Cubic MgZnZr6O2 from first principles

MgZnZr6O2 was derived from MgZr3N (Pm-3m; itself a constructed crystal) by replacing N by O, then replacing 50% of the Mg by Zn in an ordered pattern.

Our DFT code relaxed the cell in r2SCAN, with our DFT code's soft PAW datasets, plane waves to 500 eV, Gaussian smearing of 0.1 eV. A copy was also relaxed with the hybrid HSE06 (our DFT code) and PBEsol (VASP).

Computing times, on virtual CPUs of a shared AMD EPYC server
Method | k-points | One run
r2SCAN (our DFT code) | 7×7×7 | 27 s on 1 CPU
PBEsol (VASP) | 7×7×7 | not given
r2SCAN+rVV10 (VASP) | 7×7×7 | not given
HSE06 (our DFT code) | 7×7×7 | 36 s on 8 CPUs
HSE12 (our DFT code) | 7×7×7 | 36 s on 8 CPUs
One run is the wall time to compute the 10-atom cell from scratch, at fixed geometry with those k-points, plus any analysis of its bands, orbitals and charges, which differs between methods.

A machine-learned potential finds that this structure, once disturbed, distorts and gains at least 12 meV per atom. HSE06 tends to make a metal's bands too wide and its moments too large, so a GGA is often nearer to measurement. The density of states is a broadened average over interpolated bands, and can be 20% or more from the value at the Fermi level itself.

The crystal is cubic (Fm-3m). Its primitive cell in extended XYZ format, in Å:
10
Lattice="4.4604 0 4.4604 0 4.4604 4.4604 0 -4.4604 4.4604" pbc="T T T"
O 2.23 -2.23 6.691
O 2.23 2.23 6.691
Zn 0 0 0
Mg 0 0 4.46
Zr 0 2.23 2.23
Zr 0 -2.23 2.23
Zr 2.23 0 2.23
Zr 2.23 0 6.691
Zr 2.23 -2.23 4.46
Zr 2.23 2.23 4.46

Property | r2SCAN | HSE06 | PBEsol
Formation energy (eV/atom) | −1.140 | −1.068 | −1.147
Volume per atom (Å³) | 17.75 | 17.61 | 17.29
Bulk modulus (GPa) | n/a | n/a | 135
Density of states within 0.4 eV of E_F (states/eV per atom) | 0.90 | 0.73 | 0.92
Shear modulus (GPa) | n/a | n/a | 23
Debye temperature from elasticity (K) | n/a | n/a | 246

It has no band gap in r2SCAN, and the states at the Fermi level are mainly Zr d. It has none in HSE06 or HSE12 either. The machine-learned potential MACE-MPA-0 disagrees on the Debye temperature from elasticity, giving 380 K.

At 0 K, r2SCAN finds it unstable, with imaginary vibration at the zone centre (down to 120i cm⁻¹), though PBEsol finds no imaginary vibration at the zone centre.